Relaxed point defects in Ga3AlP4 (P-43m)

Each is one defect in a periodic cell, named by the atoms that it adds and removes. Nearby atoms may have rearranged, and its site needn't be the most stable one. Unless it was free, the lattice is the bulk crystal's, which may come from another functional.

One interstitial H atom (Al4Ga12HP16, net moment 1 μB), relaxed in r2SCAN with the lattice free:
33
Lattice="-5.4764 -5.4839 -5.4666 -5.484 -5.4764 5.4666 -5.4704 5.4704 -5.4591" pbc="T T T"
Al -10.944 -0.026 -10.91
P -9.57 1.337 -9.55
Ga -10.956 -2.756 -8.182
Ga -8.209 -0.022 -8.172
P -12.346 -4.101 -6.802
P -6.828 -4.108 -6.806
P -9.591 -1.383 -6.82
P -6.84 1.354 -6.817
Ga -8.229 -2.748 -5.459
Ga -8.21 2.724 -5.451
Al -10.997 -5.45 -5.396
Al -10.944 -0.019 -5.443
Al -5.479 -0.007 -5.439
P -12.332 -6.867 -4.07
P -6.853 -6.854 -4.088
P -9.579 -4.115 -4.07
P -12.307 -1.392 -4.084
P -6.865 -1.39 -4.097
Ga -5.523 -2.818 -2.756
Ga -10.948 -8.225 -2.712
Ga -8.221 -5.498 -2.712
Ga -10.948 -2.754 -2.705
Ga -8.214 -0.007 -2.715
H -5.149 -0.337 -2.34
P -4.261 -1.225 -1.503
P -9.587 -1.372 -1.354
P -9.601 -6.846 -1.347
P -6.862 -4.134 -1.339
Ga -8.239 -8.208 0.015
Ga -8.222 -2.734 0.007
P -9.58 -4.098 1.37
P -4.116 -4.109 1.378
Ga -8.152 -5.44 2.711

Zn in place of one Ga atom (Al6Ga17P24Zn, charge -1), relaxed in r2SCAN:
48
Lattice="-5.46 -5.46 5.46 -5.46 5.46 5.46 -5.46 0 -10.9199" pbc="T T T"
Ga -8.175 0.001 -8.163
P -9.557 -1.369 -6.817
P -6.814 1.367 -6.832
Al -5.483 0.006 -5.467
Ga -8.176 2.704 -5.475
Ga -8.199 -2.755 -5.447
P -9.559 -4.093 -4.088
P -12.28 -1.364 -4.093
P -6.825 -1.37 -4.091
P -9.553 1.364 -4.095
P -4.092 1.362 -4.099
P -12.278 4.097 -4.096
Zn -10.915 -2.723 -2.732
Ga -5.465 -2.731 -2.726
Ga -8.2 -0.012 -2.714
Ga -2.729 0.001 -2.73
Ga -10.917 2.721 -2.73
P -6.833 -4.095 -1.366
P -9.556 -1.363 -1.364
P -4.098 -1.362 -1.359
P -12.282 1.364 -1.366
P -6.818 1.368 -1.365
P -9.556 4.097 -1.363
Ga -8.201 -2.706 -0.01
Al -16.353 0.007 0.008
Al -10.903 -0.009 -0.011
Al -5.456 0.01 0.01
Ga -8.191 2.73 -0.003
P -12.279 -1.371 1.359
P -6.819 -1.364 1.37
P -9.557 1.369 1.368
P -4.08 1.367 1.367
P -6.82 4.098 1.362
Ga -10.918 -2.73 2.722
Ga -5.458 -2.73 2.739
Ga -13.659 0.001 2.704
Ga -8.187 0.005 2.73
Ga -5.451 2.73 2.725
P -6.824 -4.099 4.098
P -9.557 -1.362 4.09
P -6.819 1.371 4.093
P -4.091 4.091 4.09
Ga -8.174 -2.706 5.468
Al -10.921 0.008 5.453
Al -5.474 -0.009 5.473
Ga -8.186 2.731 5.464
P -9.559 1.368 6.826
Ga -8.176 -0.011 8.173

Zn in place of one Ga atom (Al6Ga17P24Zn, charge +1), loosely relaxed in r2SCAN:
48
Lattice="-5.46 -5.46 5.46 -5.46 5.46 5.46 -5.46 0 -10.9199" pbc="T T T"
P -9.576 4.084 -6.772
P -6.924 1.327 -6.729
Ga -8.26 -2.616 -5.494
Al -10.804 -0.061 -5.528
Al -5.542 0.001 -5.41
Ga -8.246 2.696 -5.385
P -10.084 -3.571 -4.302
P -11.767 -1.883 -4.345
P -4.14 1.367 -4.107
P -6.86 -1.387 -4.045
P -9.596 1.334 -4.046
Ga -2.792 -0.057 -2.818
Ga -5.468 -2.729 -2.705
Ga -8.201 0 -2.69
Ga -10.96 2.735 -2.748
Ga -13.78 0.138 -2.516
Zn -10.961 -2.679 -2.247
P -4.097 -1.374 -1.362
P -6.823 1.372 -1.366
P -6.815 -4.064 -1.295
P -12.279 1.404 -1.29
P -9.636 4.081 -1.32
P -9.503 -1.286 -1.231
Al -5.441 0.019 -0.006
Ga -8.19 2.7 0.004
Ga -8.195 -2.702 0.073
Al -10.899 0.038 0.075
P -4.067 1.406 1.322
P -6.825 4.064 1.344
P -6.784 -1.352 1.368
P -12.315 -1.348 1.379
P -9.545 1.388 1.422
Ga -2.69 0.06 2.647
Ga -5.437 -2.738 2.697
Ga -8.149 0.006 2.735
Ga -5.452 2.716 2.716
Ga -10.907 -2.723 2.765
Ga -13.513 -0.16 2.987
P -6.871 -4.161 3.911
P -4.027 -1.32 3.933
P -9.501 -1.362 4.094
P -6.779 1.336 4.115
Ga -8.126 -2.819 5.35
Al -5.558 -5.386 5.387
Ga -8.143 2.738 5.429
Al -10.892 -0.046 5.469
P -9.496 1.339 6.785
P -6.804 4.117 6.789

Mg in place of one Al atom (Al5Ga18MgP24, charge +1), loosely relaxed in r2SCAN:
48
Lattice="-5.46 -5.46 5.46 -5.46 5.46 5.46 -5.46 0 -10.9199" pbc="T T T"
P -6.885 1.346 -6.829
Ga -8.091 -2.783 -5.567
Al -5.462 -0.015 -5.506
Al -10.913 0.001 -5.411
Ga -8.088 2.8 -5.367
P -9.275 -4.579 -4.579
P -6.813 -1.399 -4.139
P -4.116 1.339 -4.146
P -9.505 1.388 -4.129
Ga -8.152 -0.001 -2.789
Ga -10.825 2.764 -2.765
Ga -2.8 0.02 -2.744
Ga -5.374 2.673 -2.694
Ga -11.098 -2.64 -2.641
Ga -13.596 0.128 -2.647
P -9.505 -1.409 -1.441
P -4.108 -1.367 -1.351
P -12.094 1.398 -1.406
P -6.817 1.36 -1.385
P -9.503 4.136 -1.41
P -14.76 -0.837 -0.818
Ga -8.185 -2.757 -0.017
Al -10.851 -0.031 -0.015
Al -5.492 0.005 -0.008
Mg -0.548 -0.012 0.005
Ga -8.205 2.72 -0.041
P -6.843 -1.353 1.339
P -12.095 -1.425 1.411
P -9.526 1.364 1.356
P -4.106 1.375 1.395
P -6.879 4.127 1.354
P -1.544 -1.508 1.541
Ga -5.716 2.563 2.582
Ga -5.506 -2.707 2.721
Ga -13.517 -0.076 2.668
Ga -8.201 -0.018 2.728
Ga -10.906 2.731 2.712
Ga -2.833 -0.051 2.802
P -7.016 -3.94 3.974
P -9.594 -1.327 4.117
P -12.284 1.375 4.059
P -4.159 -1.41 4.159
P -6.87 1.349 4.173
Ga -8.26 -2.67 5.458
Al -10.96 0.013 5.457
Ga -8.283 2.698 5.529
P -6.895 -1.328 6.843
P -9.621 1.327 6.872

Mg in place of one Al atom (Al5Ga18MgP24, charge +3), loosely relaxed in r2SCAN:
48
Lattice="-5.46 -5.46 5.46 -5.46 5.46 5.46 -5.46 0 -10.9199" pbc="T T T"
P -7.028 -1.553 -9.339
P -6.865 1.348 -6.805
Ga -8.123 -2.777 -5.546
Al -5.452 -0.03 -5.484
Al -10.891 0.02 -5.416
Ga -8.094 2.779 -5.362
P -9.307 -4.622 -4.62
P -6.826 -1.4 -4.129
P -9.502 1.382 -4.096
Ga -8.139 0.003 -2.768
Ga -2.793 -0.042 -2.747
Ga -13.62 0.101 -2.673
Ga -5.381 2.675 -2.691
Ga -10.8 2.772 -2.74
Ga -11.126 -2.57 -2.565
P -9.488 -1.395 -1.411
P -12.146 1.38 -1.391
P -6.805 1.365 -1.378
P -9.495 4.138 -1.396
P -4.112 -1.373 -1.348
P -14.777 -0.899 -0.868
Mg -0.595 -0.067 -0.063
Ga -8.169 -2.76 -0.016
Al -10.841 -0.024 -0.007
Al -5.474 0.021 -0.012
Ga -8.191 2.717 -0.042
P -9.558 -4.102 1.334
P -6.844 -1.332 1.319
P -6.858 4.13 1.349
P -12.103 -1.422 1.405
P -9.521 1.385 1.359
P -4.098 1.387 1.402
Ga -5.707 2.573 2.592
Ga -5.491 -2.679 2.688
Ga -13.531 -0.071 2.657
Ga -8.191 -0.019 2.723
Ga -10.918 2.717 2.714
Ga -2.816 -0.002 2.796
P -7.053 -3.882 3.926
P -12.293 1.365 4.049
P -4.147 -1.407 4.138
P -9.578 -1.327 4.099
P -6.863 1.348 4.166
Al -10.958 0.015 5.436
Ga -8.251 -2.657 5.502
Ga -8.281 2.68 5.51
P -6.864 -1.318 6.833
P -9.631 1.324 6.872

Mg in place of one Al atom (Al5Ga18MgP24, charge +2, atomic moments summing to 0.5 μB), loosely relaxed in r2SCAN:
48
Lattice="-5.46 -5.46 5.46 -5.46 5.46 5.46 -5.46 0 -10.9199" pbc="T T T"
P -6.888 1.357 -6.813
Ga -8.102 -2.776 -5.549
Al -5.468 -0.021 -5.497
Al -10.917 0.007 -5.409
Ga -8.106 2.809 -5.357
P -9.303 -4.565 -4.554
P -6.817 -1.4 -4.133
P -4.114 1.345 -4.142
P -9.508 1.378 -4.12
Ga -8.148 -0.005 -2.78
Ga -2.809 -0.016 -2.755
Ga -10.809 2.757 -2.758
Ga -5.384 2.672 -2.698
Ga -11.085 -2.656 -2.646
Ga -13.621 0.112 -2.647
P -9.503 -1.415 -1.442
P -4.119 -1.374 -1.36
P -12.127 1.389 -1.398
P -6.818 1.361 -1.383
P -9.508 4.136 -1.403
P -14.796 -0.829 -0.805
Ga -8.184 -2.761 -0.022
Al -10.849 -0.038 -0.02
Al -5.49 0.006 -0.015
Mg -0.592 0.003 0.023
Ga -8.205 2.715 -0.044
P -6.848 -1.351 1.33
P -9.526 1.363 1.349
P -6.871 4.128 1.35
P -12.103 -1.421 1.41
P -4.108 1.378 1.389
P -1.586 -1.546 1.579
Ga -5.722 2.558 2.574
Ga -5.497 -2.698 2.71
Ga -13.52 -0.078 2.674
Ga -8.203 -0.024 2.722
Ga -10.914 2.714 2.704
Ga -2.841 -0.014 2.812
P -7.053 -3.915 3.944
P -9.594 -1.33 4.106
P -12.288 1.37 4.057
P -4.158 -1.414 4.157
P -6.87 1.344 4.162
Al -10.96 0.014 5.444
Ga -8.265 -2.651 5.479
Ga -8.289 2.69 5.493
P -6.887 -1.33 6.85
P -9.622 1.331 6.872

Mg in place of one Al atom (Al11Ga36MgP48, charge -1), relaxed in r2SCAN:
96
Lattice="5.46 10.9199 5.46 5.46 5.46 -10.9199 -5.46 10.9199 -5.46" pbc="T T T"
P 1.364 15.013 -12.297
Ga 2.724 13.648 -10.927
Al -0.003 16.37 -10.931
Ga 2.728 19.107 -10.92
P 4.091 9.545 -9.556
P 1.362 12.279 -9.564
P -1.367 15.012 -9.558
P 4.096 15.007 -9.56
P 1.357 17.738 -9.56
P 4.095 20.474 -9.556
Ga 5.482 8.192 -8.183
Ga 2.73 10.913 -8.196
Ga -0.004 13.637 -8.194
Ga 5.464 13.647 -8.184
Ga 2.734 16.376 -8.196
Ga 5.462 19.105 -8.191
Ga 2.729 21.838 -8.186
Ga 5.431 24.557 -8.183
P 4.094 6.82 -6.829
P 1.363 9.552 -6.827
P 6.824 9.572 -6.811
P -1.368 12.28 -6.827
P 4.094 12.277 -6.824
P 1.365 15.007 -6.839
P 6.833 15.009 -6.826
P 4.101 17.734 -6.825
P 1.363 20.47 -6.826
P 6.815 20.486 -6.834
P 4.092 23.187 -6.804
Ga 2.727 8.177 -5.465
Al -0.011 10.91 -5.464
Ga 2.729 13.646 -5.463
Al 0.011 16.371 -5.471
Al 5.472 16.37 -5.459
Ga 2.74 19.107 -5.462
Ga 8.183 19.107 -5.485
Al 5.462 21.829 -5.466
Ga 2.723 24.557 -5.455
Al 5.449 10.911 -5.449
Ga 8.18 13.634 -5.431
Ga -2.724 13.651 -5.439
P 1.357 6.819 -4.099
P 4.081 9.548 -4.095
P -1.375 9.553 -4.097
P 1.36 12.279 -4.104
P 6.798 12.266 -4.087
P -1.351 15.032 -4.097
P 4.095 15.01 -4.097
P 1.374 17.726 -4.123
P 6.83 17.739 -4.097
P 4.119 20.468 -4.112
P -4.048 12.338 -4.049
P 9.493 14.956 -4.038
Ga 2.724 5.453 -2.73
Ga -0.007 8.188 -2.736
Ga 5.457 8.186 -2.731
Ga -2.728 10.945 -2.729
Ga 2.724 10.917 -2.727
Ga 0 13.648 -2.732
Ga 5.458 13.647 -2.72
Ga 8.18 16.35 -2.72
Ga -2.725 16.386 -2.725
Ga 2.734 16.378 -2.731
Ga 0.03 19.094 -2.741
Ga 5.464 19.098 -2.736
Ga 2.741 21.809 -2.74
P 1.364 4.086 -1.37
P -1.363 6.82 -1.364
P 4.096 6.817 -1.367
P 1.36 9.548 -1.364
P -1.352 12.284 -1.352
P 4.095 12.275 -1.36
P 1.365 15.014 -1.366
P 4.117 17.726 -1.368
P -1.361 17.75 -1.362
P 1.423 20.416 -1.427
P 6.81 15.008 -1.342
Al -0.002 5.444 -0.002
Ga 2.736 8.188 0.004
Al -0.001 10.916 -0.001
Al 5.461 10.91 0.011
Ga 2.729 13.645 0.002
Al 0.001 16.382 0
Al 5.454 16.368 0.003
Ga 2.738 19.097 -0.028
Mg 0.002 21.822 0.002
P 1.35 12.281 1.349
P 1.359 6.821 1.358
P 4.095 9.55 1.373
P 6.823 12.278 1.37
P 4.087 15.026 1.355
P 1.362 17.751 1.361
Ga 2.728 10.942 2.728
Ga 5.435 13.647 2.723
Ga 2.724 16.381 2.724
P 4.048 12.33 4.048

Tl in place of one Ga atom (Al6Ga17P24Tl), loosely relaxed in r2SCAN:
48
Lattice="-5.46 -5.46 5.46 -5.46 5.46 5.46 -5.46 0 -10.9199" pbc="T T T"
P -6.822 -1.365 -9.55
P -6.921 1.268 -6.731
Ga -8.159 -2.728 -5.476
Al -5.459 -0.027 -5.434
Ga -8.217 2.731 -5.444
P -9.453 -4.193 -4.189
P -6.819 -1.383 -4.069
P -9.564 1.363 -4.082
P -4.087 1.357 -4.096
Tl -10.917 -2.737 -2.732
Ga -5.455 -2.731 -2.704
Ga -8.157 0.028 -2.728
Ga -2.728 -0.008 -2.73
Ga -10.918 2.725 -2.731
P -6.827 -4.096 -1.361
P -4.093 -1.361 -1.355
P -12.271 1.365 -1.378
P -6.798 1.387 -1.368
P -9.556 4.095 -1.369
P -9.454 -1.274 -1.271
Ga -8.161 -2.731 0.032
Al -10.911 0.028 0.022
Al -5.456 0.004 0.004
Ga -8.189 2.73 -0.006
P -12.264 -1.384 1.351
P -6.81 -1.358 1.386
P -9.554 1.389 1.384
P -4.088 1.363 1.362
P -6.824 4.099 1.355
Ga -10.904 -2.728 2.714
Ga -5.471 -2.729 2.745
Ga -13.616 -0.034 2.728
Ga -8.188 0.01 2.73
Ga -2.759 -0.033 2.734
Ga -5.459 2.731 2.703
P -6.828 -4.102 4.097
P -9.567 -1.356 4.076
P -4.113 -1.383 4.11
P -6.821 1.39 4.075
P -4.097 4.079 4.07
Ga -8.216 -2.73 5.428
Al -5.466 0.029 5.438
Al -5.458 5.432 5.436
Al -10.922 0.005 5.458
Ga -8.188 2.73 5.465
P -6.92 -1.275 6.732
P -9.576 1.386 6.828
Ga -8.217 0.028 8.188

Tl in place of one Ga atom (Al6Ga17P24Tl, charge +2), loosely relaxed in r2SCAN:
48
Lattice="-5.46 -5.46 5.46 -5.46 5.46 5.46 -5.46 0 -10.9199" pbc="T T T"
P -9.583 4.077 -6.794
P -7.082 1.178 -6.629
Al -10.799 -0.045 -5.564
Ga -8.241 -2.603 -5.508
Al -5.526 -0.051 -5.377
Ga -8.311 2.721 -5.347
P -11.737 -1.919 -4.457
P -10.097 -3.563 -4.398
P -4.148 1.368 -4.115
P -6.854 -1.421 -4.02
P -9.632 1.331 -4.034
Ga -2.793 -0.072 -2.839
Ga -5.452 -2.726 -2.664
Ga -8.159 0.043 -2.741
Ga -10.974 2.738 -2.735
Ga -13.827 0.189 -2.492
Tl -10.992 -2.66 -2.074
P -4.088 -1.358 -1.355
P -6.814 1.386 -1.381
P -6.803 -4.076 -1.289
P -12.282 1.41 -1.288
P -9.634 4.073 -1.324
P -9.364 -1.151 -1.112
Al -5.443 0.024 -0.016
Ga -8.188 2.696 0.001
Ga -8.138 -2.733 0.116
Al -10.916 0.096 0.124
P -4.073 1.425 1.294
P -6.822 4.06 1.328
P -12.313 -1.355 1.371
P -6.76 -1.35 1.382
P -9.539 1.414 1.447
Ga -2.735 0.024 2.565
Ga -5.433 -2.75 2.703
Ga -8.138 0.01 2.727
Ga -5.46 2.714 2.697
Ga -10.895 -2.713 2.761
Ga -13.483 -0.188 3.009
P -6.88 -4.176 3.885
P -4.02 -1.323 3.916
P -9.497 -1.351 4.075
P -6.775 1.344 4.1
Ga -8.144 -2.828 5.301
Al -5.573 -5.408 5.354
Ga -8.138 2.737 5.417
Al -10.879 -0.055 5.471
P -9.496 1.349 6.775
P -6.794 4.107 6.776

Cd in place of one Al atom (Al5CdGa18P24, charge -1), relaxed in r2SCAN:
48
Lattice="-5.46 -5.46 5.46 -5.46 5.46 5.46 -5.46 0 -10.9199" pbc="T T T"
P -6.807 1.348 -6.842
Al -5.448 0.006 -5.478
Ga -8.176 2.707 -5.485
Ga -8.18 -2.711 -5.439
P -6.802 -1.338 -4.095
P -9.559 1.367 -4.096
P -9.478 -4.013 -4.016
Ga -10.901 -2.71 -2.721
Ga -5.458 -2.718 -2.723
Ga -13.642 -0.024 -2.734
Ga -8.193 0.008 -2.736
Ga -2.741 0.024 -2.75
Ga -10.946 2.705 -2.71
P -4.086 -1.363 -1.368
P -6.823 1.375 -1.375
P -9.551 4.09 -1.37
P -6.814 -4.08 -1.342
P -9.561 -1.331 -1.345
P -12.296 1.347 -1.338
Ga -8.191 -2.706 -0.001
Al -10.93 0.007 0.025
Al -5.453 0.009 -0.025
Ga -8.192 2.73 -0.002
P -9.566 -4.08 1.34
P -6.822 -1.33 1.344
P -4.084 1.345 1.337
P -12.296 -1.365 1.367
P -9.559 1.374 1.373
P -6.831 4.088 1.365
Ga -10.923 -2.719 2.721
Ga -5.481 -2.71 2.718
Ga -13.639 0.026 2.745
Ga -8.19 0.008 2.734
Ga -2.739 -0.026 2.733
Ga -5.436 2.705 2.707
P -6.904 -4.014 4.012
P -4.022 4.009 4.017
P -4.109 -1.364 4.109
P -9.58 -1.339 4.094
P -6.823 1.367 4.093
Ga -8.201 -2.711 5.436
Al -10.933 0.007 5.478
Al -5.462 -0.001 5.459
Ga -8.206 2.707 5.481
Cd -5.461 5.458 5.458
P -6.813 -1.364 6.81
P -9.573 1.349 6.84
P -6.9 4.008 6.9

Cd in place of one Al atom (Al5CdGa18P24, charge +1, atomic moments summing to 1.1 μB), relaxed in r2SCAN:
48
Lattice="-5.46 -5.46 5.46 -5.46 5.46 5.46 -5.46 0 -10.9199" pbc="T T T"
P -6.813 1.354 -6.823
Ga -8.16 -2.707 -5.488
Al -5.45 -0.009 -5.468
Ga -8.17 2.722 -5.465
P -6.814 -1.355 -4.091
P -9.551 1.379 -4.101
P -9.447 -3.984 -3.986
Ga -2.754 -0.027 -2.758
Ga -10.944 -2.706 -2.709
Ga -8.19 0.006 -2.738
Ga -10.908 2.724 -2.722
Ga -5.464 2.728 -2.73
P -14.903 -1.417 -1.466
P -6.822 -4.081 -1.356
P -4.104 -1.37 -1.371
P -9.549 -1.347 -1.355
P -12.283 1.355 -1.364
P -6.823 1.364 -1.367
P -9.549 4.088 -1.361
Ga -8.194 -2.728 -0.001
Al -10.922 0.004 0.014
Al -5.462 -0.002 -0.013
Ga -8.189 2.717 -0.001
P -9.565 -4.085 1.354
P -12.28 -1.368 1.368
P -6.835 -1.354 1.359
P -9.556 1.366 1.366
P -4.101 1.354 1.357
P -6.829 4.091 1.36
P -1.487 -1.421 1.475
Ga -5.438 -2.715 2.713
Ga -8.191 0.007 2.736
Ga -10.918 2.724 2.727
Ga -5.461 2.725 2.714
Ga -13.627 -0.028 2.753
Ga -2.771 0.014 2.766
P -6.948 -3.986 3.997
P -4.12 -1.362 4.118
P -9.574 -1.346 4.089
P -6.823 1.379 4.093
Cd -5.455 5.417 5.45
Ga -8.229 -2.698 5.479
Al -10.934 -0.001 5.465
Al -5.461 0.021 5.46
Ga -8.205 2.721 5.452
P -6.801 -1.361 6.797
P -9.564 1.355 6.826
Ga -8.149 0.002 8.15

Cd in place of one Al atom (Al5CdGa18P24, charge +3), loosely relaxed in r2SCAN:
48
Lattice="-5.46 -5.46 5.46 -5.46 5.46 5.46 -5.46 0 -10.9199" pbc="T T T"
P -6.865 1.34 -6.811
Ga -8.126 -2.76 -5.559
Al -5.457 -0.024 -5.481
Al -10.898 0.015 -5.419
Ga -8.094 2.766 -5.366
P -6.833 -1.403 -4.128
P -9.503 1.373 -4.096
P -4.108 1.359 -4.137
P -12.468 3.881 -3.851
Ga -8.138 0.001 -2.762
Ga -2.796 -0.025 -2.765
Ga -13.614 0.105 -2.683
Ga -10.782 2.746 -2.716
Ga -5.383 2.666 -2.684
Ga -11.149 -2.537 -2.536
P -6.841 -4.09 -1.41
P -9.49 -1.384 -1.405
P -4.103 -1.365 -1.351
P -12.152 1.368 -1.379
P -6.806 1.365 -1.378
P -9.494 4.125 -1.377
P -14.777 -0.929 -0.898
Ga -8.177 -2.754 -0.013
Al -10.839 -0.02 0.005
Al -5.471 0.02 -0.013
Cd -0.676 -0.041 -0.038
Ga -8.179 2.715 -0.025
P -14.723 0.808 0.822
P -6.844 -1.329 1.312
P -12.106 -1.424 1.402
P -9.521 1.388 1.367
P -4.091 1.386 1.397
P -6.85 4.13 1.353
Ga -5.692 2.585 2.602
Ga -5.484 -2.657 2.657
Ga -13.53 -0.09 2.677
Ga -8.193 -0.017 2.717
Ga -10.917 2.721 2.715
Ga -2.812 -0.004 2.798
P -7.033 -3.87 3.909
P -4.155 -1.407 4.135
P -9.584 -1.322 4.092
P -6.858 1.344 4.159
Al -10.957 0.019 5.435
Ga -8.255 -2.652 5.487
Ga -8.267 2.681 5.495
P -6.873 -1.319 6.828
P -9.626 1.328 6.865

Cd in place of one Al atom (Al5CdGa18P24, atomic moments summing to 0.6 μB), relaxed in r2SCAN:
48
Lattice="-5.46 -5.46 5.46 -5.46 5.46 5.46 -5.46 0 -10.9199" pbc="T T T"
P -9.469 4.01 -6.898
P -9.565 -1.346 -6.812
P -6.8 1.344 -6.836
Ga -8.159 -2.69 -5.472
Al -5.433 0.003 -5.469
Ga -8.169 2.693 -5.482
P -6.801 -1.336 -4.093
P -9.553 1.368 -4.094
P -9.468 -3.964 -4.019
Ga -10.937 -2.695 -2.717
Ga -5.457 -2.725 -2.731
Ga -8.189 0.007 -2.734
Ga -2.728 -0.009 -2.727
Ga -10.941 2.699 -2.715
P -6.835 -4.078 -1.364
P -4.093 -1.375 -1.362
P -9.557 -1.337 -1.35
P -6.819 1.37 -1.368
P -9.555 4.082 -1.369
P -12.297 1.345 -1.347
Ga -8.191 -2.71 -0.001
Al -10.934 0.003 0.019
Al -5.448 0.007 -0.019
Ga -8.19 2.722 -0.001
P -6.825 -1.335 1.347
P -4.083 1.349 1.347
P -9.549 -4.08 1.36
P -12.289 -1.377 1.361
P -9.562 1.37 1.364
P -6.828 4.084 1.369
Ga -10.923 -2.727 2.728
Ga -5.449 -2.693 2.712
Ga -13.652 -0.017 2.727
Ga -8.193 0.007 2.73
Ga -2.735 -0.02 2.734
Ga -5.443 2.702 2.715
P -6.906 -3.965 4.021
P -9.584 -1.334 4.09
P -6.83 1.369 4.093
Ga -8.222 -2.689 5.462
Al -10.95 0.003 5.468
Al -5.462 0.009 5.46
Ga -8.211 2.697 5.481
Cd -5.465 5.427 5.454
P -6.819 -1.347 6.809
P -9.584 1.345 6.834
P -6.908 4.008 6.901
Ga -8.187 -0.018 8.182

Cd in place of one Al atom (Al5CdGa18P24, charge +2, atomic moments summing to 0.5 μB), loosely relaxed in r2SCAN:
48
Lattice="-5.46 -5.46 5.46 -5.46 5.46 5.46 -5.46 0 -10.9199" pbc="T T T"
P -6.998 -1.531 -9.325
P -6.864 1.332 -6.819
Ga -8.119 -2.755 -5.601
Al -5.456 -0.026 -5.484
Al -10.908 0.023 -5.42
Ga -8.081 2.747 -5.353
P -6.842 -1.413 -4.134
P -4.123 1.345 -4.138
P -9.517 1.384 -4.104
Ga -8.152 0.01 -2.778
Ga -2.804 0.014 -2.763
Ga -13.592 0.124 -2.695
Ga -10.814 2.746 -2.727
Ga -5.37 2.672 -2.673
Ga -11.215 -2.442 -2.46
P -6.854 -4.089 -1.413
P -9.494 -1.357 -1.383
P -4.109 -1.354 -1.361
P -12.124 1.378 -1.391
P -6.812 1.362 -1.376
P -9.507 4.109 -1.383
P -14.724 -0.976 -0.954
Ga -8.192 -2.759 -0.006
Al -10.851 -0.004 0.031
Al -5.482 0.009 -0.008
Cd -0.603 -0.029 -0.038
Ga -8.187 2.711 -0.016
P -14.594 0.697 0.733
P -6.851 -1.339 1.329
P -12.089 -1.459 1.408
P -9.523 1.38 1.379
P -4.099 1.385 1.394
P -6.862 4.137 1.361
Ga -5.701 2.58 2.594
Ga -5.501 -2.676 2.689
Ga -13.512 -0.146 2.693
Ga -8.202 -0.015 2.733
Ga -10.919 2.726 2.718
Ga -2.823 -0.016 2.799
P -7.027 -3.894 3.935
P -4.167 -1.392 4.141
P -9.594 -1.314 4.118
P -6.865 1.36 4.167
Ga -8.274 -2.667 5.455
Al -10.958 0.03 5.451
Ga -8.273 2.715 5.496
P -6.891 -1.32 6.811
P -9.614 1.353 6.864

Co in place of one Ga atom (Al6CoGa17P24, atomic moments summing to 1.7 μB), loosely relaxed in r2SCAN:
48
Lattice="-5.46 -5.46 5.46 -5.46 5.46 5.46 -5.46 0 -10.9199" pbc="T T T"
P -6.818 -1.342 -9.55
Ga -8.157 0.065 -8.194
P -6.788 1.511 -6.865
P -9.517 -1.346 -6.837
P -9.576 4.111 -6.795
Ga -8.16 -2.728 -5.485
Al -5.45 0.062 -5.492
Al -10.921 -5.399 -5.431
Al -10.915 -0.056 -5.434
Ga -8.217 2.738 -5.435
P -9.59 -3.957 -4.053
P -6.803 -1.348 -4.128
P -9.568 1.342 -4.084
P -12.244 -1.5 -4.049
Co -10.917 -2.729 -2.729
Ga -13.623 -0.057 -2.725
Ga -8.215 -0.06 -2.738
Ga -2.727 -0.005 -2.73
Ga -10.919 2.736 -2.73
Ga -5.481 2.727 -2.728
P -6.807 -4.084 -1.361
P -9.603 -1.496 -1.4
P -4.088 -1.37 -1.362
P -12.268 1.342 -1.376
P -6.851 1.337 -1.376
P -9.556 4.119 -1.372
Ga -8.174 -2.738 0.014
Al -10.922 -0.052 -0.021
Al -5.464 -0.001 -0.003
Ga -8.193 2.729 -0.013
P -9.549 1.341 1.34
P -9.551 -4.086 1.376
P -6.815 -1.367 1.367
P -12.314 -1.349 1.38
P -4.108 1.373 1.359
P -6.826 4.087 1.365
Ga -5.432 -2.728 2.727
Ga -8.189 -0.009 2.731
Ga -13.671 0.062 2.729
Ga -10.904 2.73 2.71
Ga -5.469 2.726 2.749
P -6.822 -4.085 4.082
P -9.564 -1.368 4.095
P -6.824 1.338 4.122
Ga -8.2 -2.74 5.443
Al -10.914 0.001 5.464
Ga -8.182 2.728 5.472
P -9.526 1.341 6.837

Co in place of one Ga atom (Al6CoGa17P24, charge +2), loosely relaxed in r2SCAN:
48
Lattice="-5.46 -5.46 5.46 -5.46 5.46 5.46 -5.46 0 -10.9199" pbc="T T T"
P -6.745 1.48 -6.929
Ga -8.191 -2.674 -5.465
Al -10.881 -0.01 -5.452
Al -5.411 0.033 -5.485
Ga -8.185 2.783 -5.456
P -6.81 -1.341 -4.12
P -9.542 1.37 -4.108
P -9.647 -3.967 -3.977
P -12.181 -1.478 -3.979
Ga -8.182 0.002 -2.777
Co -10.925 -2.725 -2.721
Ga -13.648 -0.003 -2.681
Ga -2.727 -0.017 -2.733
Ga -10.918 2.738 -2.729
Ga -5.462 2.723 -2.71
P -9.654 -1.478 -1.48
P -4.089 -1.372 -1.367
P -6.844 1.343 -1.367
P -9.551 4.088 -1.361
P -15.029 -1.34 -1.335
P -12.295 1.374 -1.348
Ga -8.182 -2.773 -0.005
Al -10.955 -0.012 -0.009
Al -5.463 -0.013 -0.01
Al -0.047 0.034 0.026
Ga -8.181 2.714 0.007
P -6.839 -1.369 1.345
P -9.544 1.332 1.344
P -9.553 -4.085 1.375
P -12.295 -1.345 1.386
P -4.113 1.371 1.37
P -6.822 4.084 1.367
Ga -5.449 -2.739 2.706
Ga -8.188 -0.018 2.73
Ga -2.71 0.018 2.679
Ga -10.898 2.728 2.703
Ga -13.664 0.019 2.781
Ga -5.475 2.727 2.754
P -6.821 -4.084 4.082
P -9.538 -1.368 4.114
P -4.084 -1.346 4.077
P -6.827 1.332 4.115
P -12.26 1.372 4.087
Ga -8.194 2.713 5.449
Ga -8.19 -2.772 5.462
Al -10.913 -0.012 5.47
P -9.527 1.339 6.825
P -6.826 4.086 6.821
